Relaxed structures: Ba2CdBi2

Films of Ba2CdBi2 with (100) faces were cut to different thicknesses. Each has the bulk's composition, and bare surfaces. Indices refer to the conventional cell of the ordered crystal (Cmc21). The in-plane lattice was held at the bulk's, and all atoms relaxed.

Ba2CdBi2 (Cmc21), relaxed in r2SCAN+rVV10:
{"group": "Cmc2_1", "cell": {"a": 5.013, "b": 18.629, "c": 8.425}, "sites": [["Ba", "4a", 0, 0.0283, 0.4977], ["Ba", "4a", 0, 0.2064, 0.1683], ["Bi", "4a", 0, 0.1697, 0.7591], ["Bi", "4a", 0, 0.4334, 0.7082], ["Cd", "4a", 0, 0.4092, 0.3432]]}

The (100) surface of Ba2CdBi2 (Cmc21), 5.0 Å film, relaxed in HSE06:
20
Lattice="18.7036 0 0 0 8.5589 0 0 0 15.4901" pbc="T T F"
Ba 7.557 3.939 3.976
Ba 11.147 8.219 3.976
Bi 10.459 2.648 5.15
Bi 8.244 6.928 5.15
Bi 5.388 2.209 5.888
Bi 13.315 6.489 5.888
Cd 8.079 1.132 5.969
Cd 10.625 5.412 5.969
Ba 13.611 3.11 6.486
Ba 5.092 7.39 6.486
Ba 4.259 3.11 9.004
Ba 14.444 7.39 9.004
Cd 17.43 1.132 9.521
Cd 1.273 5.412 9.521
Bi 14.74 2.209 9.602
Bi 3.964 6.489 9.602
Bi 1.107 2.648 10.34
Bi 17.596 6.928 10.34
Ba 16.909 3.939 11.514
Ba 1.795 8.219 11.514

The (100) surface of Ba2CdBi2 (Cmc21), 5.0 Å film, relaxed in PBEsol:
20
Lattice="18.3995 0 0 0 8.3882 0 0 0 15.4901" pbc="T T F"
Ba 7.5 3.862 4.075
Ba 10.9 8.056 4.075
Bi 10.3 2.56 5.416
Bi 8.1 6.754 5.416
Bi 5.213 2.208 5.868
Bi 13.187 6.403 5.868
Cd 7.858 1.119 6.087
Cd 10.541 5.313 6.087
Ba 13.495 3.03 6.46
Ba 4.904 7.224 6.46
Ba 4.295 3.03 9.03
Ba 14.104 7.224 9.03
Cd 17.058 1.119 9.403
Cd 1.341 5.313 9.403
Bi 14.412 2.208 9.622
Bi 3.987 6.403 9.622
Bi 1.1 2.56 10.074
Bi 17.3 6.754 10.074
Ba 16.699 3.862 11.415
Ba 1.7 8.056 11.415

The (100) surface of Ba2CdBi2 (Cmc21), 5.0 Å film, relaxed in r2SCAN:
20
Lattice="18.749 0 0 0 8.5416 0 0 0 15.4901" pbc="T T F"
Ba 7.587 3.926 3.959
Ba 11.162 8.197 3.959
Bi 10.486 2.634 5.178
Bi 8.263 6.904 5.178
Bi 5.399 2.226 5.891
Bi 13.35 6.497 5.891
Cd 8.079 1.13 5.953
Cd 10.67 5.401 5.953
Ba 13.66 3.098 6.466
Ba 5.089 7.368 6.466
Ba 4.285 3.098 9.024
Ba 14.464 7.368 9.024
Cd 17.453 1.13 9.537
Cd 1.296 5.401 9.537
Bi 14.773 2.226 9.599
Bi 3.976 6.497 9.599
Bi 1.111 2.634 10.312
Bi 17.638 6.904 10.312
Ba 16.961 3.926 11.531
Ba 1.788 8.197 11.531

The (100) surface of Ba2CdBi2 (Cmc21), 5.0 Å film, relaxed in r2SCAN+rVV10:
20
Lattice="18.6273 0 0 0 8.4254 0 0 0 15.4901" pbc="T T F"
Ba 7.552 3.865 3.942
Ba 11.075 8.078 3.942
Bi 10.42 2.59 5.234
Bi 8.207 6.803 5.234
Bi 5.331 2.229 5.882
Bi 13.296 6.442 5.882
Cd 8 1.128 5.996
Cd 10.628 5.341 5.996
Ba 13.612 3.023 6.44
Ba 5.015 7.236 6.44
Ba 4.299 3.023 9.05
Ba 14.329 7.236 9.05
Cd 17.313 1.128 9.494
Cd 1.314 5.341 9.494
Bi 14.645 2.229 9.608
Bi 3.983 6.442 9.608
Bi 1.107 2.59 10.256
Bi 17.52 6.803 10.256
Ba 16.866 3.865 11.548
Ba 1.762 8.078 11.548

The (100) surface of Ba2CdBi2 (Cmc21), 7.5 Å film, relaxed in HSE06:
30
Lattice="18.7036 0 0 0 8.5589 0 0 0 17.9802" pbc="T T F"
Bi 6.564 1.941 6.251
Bi 1.426 2.492 6.3
Bi 12.139 6.22 6.251
Bi 17.278 6.771 6.3
Cd 17.585 1.116 6.408
Cd 1.119 5.395 6.408
Ba 9.721 0.07 6.726
Ba 13.606 3.154 6.667
Ba 8.982 4.35 6.726
Ba 5.097 7.433 6.667
Cd 7.237 1.409 8.99
Bi 15.728 1.939 8.99
Bi 10.933 2.484 8.99
Ba 3.88 2.951 8.99
Ba 18.113 4.233 8.99
Cd 11.466 5.689 8.99
Bi 2.975 6.219 8.99
Bi 7.77 6.763 8.99
Ba 14.823 7.23 8.99
Ba 0.591 8.513 8.99
Ba 9.721 0.07 11.255
Ba 13.606 3.154 11.314
Ba 8.982 4.35 11.255
Ba 5.097 7.433 11.314
Cd 17.585 1.116 11.572
Cd 1.119 5.395 11.572
Bi 6.564 1.941 11.729
Bi 1.426 2.492 11.68
Bi 12.139 6.22 11.729
Bi 17.278 6.771 11.68

The (100) surface of Ba2CdBi2 (Cmc21), 7.5 Å film, relaxed in PBEsol:
30
Lattice="18.3995 0 0 0 8.3882 0 0 0 17.9802" pbc="T T F"
Bi 6.418 1.944 6.289
Bi 1.389 2.389 6.344
Bi 11.982 6.138 6.289
Bi 17.01 6.584 6.344
Cd 17.211 1.098 6.514
Cd 1.189 5.292 6.514
Ba 9.563 0.118 6.697
Ba 13.378 3.064 6.663
Ba 8.836 4.312 6.697
Ba 5.021 7.258 6.663
Cd 7.244 1.469 8.99
Bi 15.43 1.852 8.99
Bi 10.707 2.486 8.99
Ba 3.856 2.796 8.99
Ba 17.811 4.12 8.99
Cd 11.156 5.663 8.99
Bi 2.97 6.046 8.99
Bi 7.693 6.68 8.99
Ba 14.543 6.99 8.99
Ba 0.589 8.314 8.99
Ba 9.563 0.118 11.283
Ba 13.378 3.064 11.318
Ba 8.836 4.312 11.283
Ba 5.021 7.258 11.318
Cd 17.211 1.098 11.466
Cd 1.189 5.292 11.466
Bi 1.389 2.389 11.636
Bi 17.01 6.584 11.636
Bi 6.418 1.944 11.691
Bi 11.982 6.138 11.691

The (100) surface of Ba2CdBi2 (Cmc21), 7.5 Å film, relaxed in r2SCAN:
30
Lattice="18.749 0 0 0 8.5416 0 0 0 17.9802" pbc="T T F"
Bi 6.562 1.959 6.26
Bi 1.409 2.474 6.302
Bi 12.187 6.229 6.26
Bi 17.34 6.745 6.302
Cd 17.597 1.115 6.453
Cd 1.152 5.386 6.453
Ba 13.664 3.142 6.63
Ba 5.085 7.413 6.63
Ba 9.738 0.081 6.746
Ba 9.011 4.351 6.746
Cd 7.206 1.379 8.99
Bi 15.754 1.938 8.99
Bi 11.007 2.484 8.99
Ba 3.885 2.932 8.99
Ba 18.151 4.224 8.99
Cd 11.543 5.65 8.99
Bi 2.995 6.209 8.99
Bi 7.742 6.755 8.99
Ba 14.864 7.202 8.99
Ba 0.598 8.495 8.99
Ba 9.738 0.081 11.234
Ba 9.011 4.351 11.234
Ba 13.664 3.142 11.35
Ba 5.085 7.413 11.35
Cd 17.597 1.115 11.527
Cd 1.152 5.386 11.527
Bi 6.562 1.959 11.72
Bi 1.409 2.474 11.678
Bi 12.187 6.229 11.72
Bi 17.34 6.745 11.678

The (100) surface of Ba2CdBi2 (Cmc21), 7.5 Å film, relaxed in r2SCAN+rVV10:
30
Lattice="18.6273 0 0 0 8.4254 0 0 0 17.9802" pbc="T T F"
Bi 6.49 1.96 6.273
Bi 1.415 2.412 6.311
Bi 12.137 6.173 6.273
Bi 17.212 6.625 6.311
Cd 17.462 1.103 6.454
Cd 1.165 5.316 6.454
Ba 13.588 3.073 6.617
Ba 5.039 7.286 6.617
Ba 9.67 0.099 6.728
Ba 8.957 4.312 6.728
Cd 7.205 1.395 8.99
Bi 15.653 1.908 8.99
Bi 10.923 2.465 8.99
Ba 3.878 2.854 8.99
Ba 18.056 4.167 8.99
Cd 11.423 5.607 8.99
Bi 2.974 6.12 8.99
Bi 7.705 6.678 8.99
Ba 14.749 7.067 8.99
Ba 0.572 8.379 8.99
Ba 9.67 0.099 11.252
Ba 8.957 4.312 11.252
Ba 13.588 3.073 11.364
Ba 5.039 7.286 11.364
Cd 17.462 1.103 11.526
Cd 1.165 5.316 11.526
Bi 6.49 1.96 11.707
Bi 1.415 2.412 11.67
Bi 12.137 6.173 11.707
Bi 17.212 6.625 11.67

The (100) surface of Ba2CdBi2 (Cmc21), 10.0 Å film, relaxed in HSE06:
40
Lattice="18.7036 0 0 0 8.5589 0 0 0 20.4702" pbc="T T F"
Bi 6.493 1.996 6.166
Bi 12.211 6.276 6.166
Ba 9.75 0.113 6.409
Ba 8.954 4.393 6.409
Bi 1.282 2.425 6.529
Bi 17.422 6.705 6.529
Cd 17.434 1.075 6.761
Ba 13.456 3.174 6.789
Cd 1.27 5.354 6.761
Ba 5.248 7.453 6.789
Ba 3.973 2.899 8.737
Ba 14.73 7.178 8.737
Cd 7.59 1.41 8.81
Bi 10.66 2.516 8.777
Cd 11.114 5.689 8.81
Bi 8.044 6.796 8.777
Bi 15.56 1.953 9.099
Bi 3.144 6.233 9.099
Ba 18.065 4.238 9.22
Ba 0.638 8.517 9.22
Ba 8.714 4.238 11.251
Ba 9.99 8.517 11.251
Bi 6.208 1.953 11.371
Bi 12.495 6.233 11.371
Cd 16.941 1.41 11.66
Bi 1.308 2.516 11.693
Ba 13.325 2.899 11.733
Cd 1.762 5.689 11.66
Bi 17.396 6.796 11.693
Ba 5.378 7.178 11.733
Cd 8.082 1.075 13.71
Ba 4.104 3.174 13.682
Cd 10.621 5.354 13.71
Ba 14.6 7.453 13.682
Bi 10.634 2.425 13.941
Bi 8.07 6.705 13.941
Ba 0.398 0.113 14.061
Ba 18.305 4.393 14.061
Bi 15.845 1.996 14.304
Bi 2.859 6.276 14.304

The (100) surface of Ba2CdBi2 (Cmc21), 10.0 Å film, relaxed in PBEsol:
40
Lattice="18.3995 0 0 0 8.3882 0 0 0 20.4702" pbc="T T F"
Bi 6.362 1.979 6.192
Bi 12.038 6.173 6.192
Ba 9.581 0.134 6.42
Ba 8.819 4.328 6.42
Bi 1.246 2.354 6.562
Bi 17.154 6.548 6.562
Ba 13.262 3.081 6.788
Ba 5.138 7.275 6.788
Cd 17.082 1.068 6.851
Cd 1.318 5.263 6.851
Ba 3.912 2.805 8.737
Ba 14.487 6.999 8.737
Cd 7.497 1.401 8.805
Bi 10.505 2.472 8.794
Cd 10.902 5.595 8.805
Bi 7.894 6.666 8.794
Bi 15.277 1.915 9.148
Bi 3.122 6.109 9.148
Ba 17.779 4.156 9.233
Ba 0.62 8.35 9.233
Ba 8.58 4.156 11.238
Ba 9.82 8.35 11.238
Bi 6.077 1.915 11.322
Bi 12.322 6.109 11.322
Cd 16.697 1.401 11.666
Bi 1.306 2.472 11.676
Ba 13.112 2.805 11.733
Cd 1.702 5.595 11.666
Bi 17.094 6.666 11.676
Ba 5.287 6.999 11.733
Cd 7.882 1.068 13.619
Cd 10.518 5.263 13.619
Ba 4.062 3.081 13.683
Ba 14.338 7.275 13.683
Bi 10.445 2.354 13.908
Bi 7.954 6.548 13.908
Ba 0.381 0.134 14.05
Ba 18.019 4.328 14.05
Bi 15.562 1.979 14.279
Bi 2.838 6.173 14.279

The (100) surface of Ba2CdBi2 (Cmc21), 10.0 Å film, relaxed in r2SCAN:
40
Lattice="18.749 0 0 0 8.5416 0 0 0 20.4702" pbc="T T F"
Bi 6.491 2.007 6.165
Bi 12.258 6.278 6.165
Ba 9.768 0.117 6.4
Ba 8.981 4.388 6.4
Bi 1.269 2.418 6.529
Bi 17.48 6.689 6.529
Cd 17.461 1.076 6.792
Ba 13.513 3.149 6.754
Cd 1.288 5.347 6.792
Ba 5.236 7.42 6.754
Ba 3.975 2.884 8.733
Ba 14.774 7.154 8.733
Cd 7.601 1.403 8.797
Bi 10.704 2.51 8.765
Cd 11.148 5.674 8.797
Bi 8.045 6.78 8.765
Bi 15.592 1.961 9.112
Bi 3.157 6.232 9.112
Ba 18.117 4.231 9.233
Ba 0.632 8.501 9.233
Ba 8.743 4.231 11.237
Ba 10.006 8.501 11.237
Bi 6.218 1.961 11.358
Bi 12.531 6.232 11.358
Cd 16.976 1.403 11.673
Bi 1.33 2.51 11.705
Ba 13.349 2.884 11.737
Cd 1.773 5.674 11.673
Bi 17.419 6.78 11.705
Ba 5.4 7.154 11.737
Cd 8.086 1.076 13.678
Ba 4.139 3.149 13.716
Cd 10.663 5.347 13.678
Ba 14.61 7.42 13.716
Bi 10.643 2.418 13.941
Bi 8.106 6.689 13.941
Ba 0.393 0.117 14.07
Ba 18.356 4.388 14.07
Bi 15.865 2.007 14.305
Bi 2.884 6.278 14.305

The (100) surface of Ba2CdBi2 (Cmc21), 10.0 Å film, relaxed in r2SCAN+rVV10:
40
Lattice="18.6273 0 0 0 8.4254 0 0 0 20.4702" pbc="T T F"
Bi 6.425 2.002 6.18
Bi 12.202 6.215 6.18
Ba 9.694 0.127 6.398
Ba 8.934 4.34 6.398
Bi 1.271 2.364 6.532
Bi 17.357 6.577 6.532
Ba 13.45 3.075 6.724
Ba 5.178 7.287 6.724
Cd 17.324 1.07 6.794
Cd 1.303 5.282 6.794
Cd 7.56 1.401 8.798
Bi 10.649 2.477 8.77
Ba 3.943 2.817 8.754
Cd 11.068 5.613 8.798
Bi 7.979 6.69 8.77
Ba 14.684 7.03 8.754
Bi 15.489 1.948 9.12
Bi 3.138 6.161 9.12
Ba 18.022 4.179 9.231
Ba 0.605 8.392 9.231
Ba 8.709 4.179 11.239
Ba 9.919 8.392 11.239
Bi 6.175 1.948 11.35
Bi 12.452 6.161 11.35
Cd 16.873 1.401 11.672
Bi 1.335 2.477 11.7
Ba 13.257 2.817 11.716
Cd 1.754 5.613 11.672
Bi 17.292 6.69 11.7
Ba 5.371 7.03 11.716
Cd 8.01 1.07 13.676
Ba 4.136 3.075 13.746
Cd 10.617 5.282 13.676
Ba 14.491 7.287 13.746
Bi 10.584 2.364 13.938
Bi 8.043 6.577 13.938
Ba 0.38 0.127 14.073
Ba 18.247 4.34 14.073
Bi 15.739 2.002 14.291
Bi 2.888 6.215 14.291
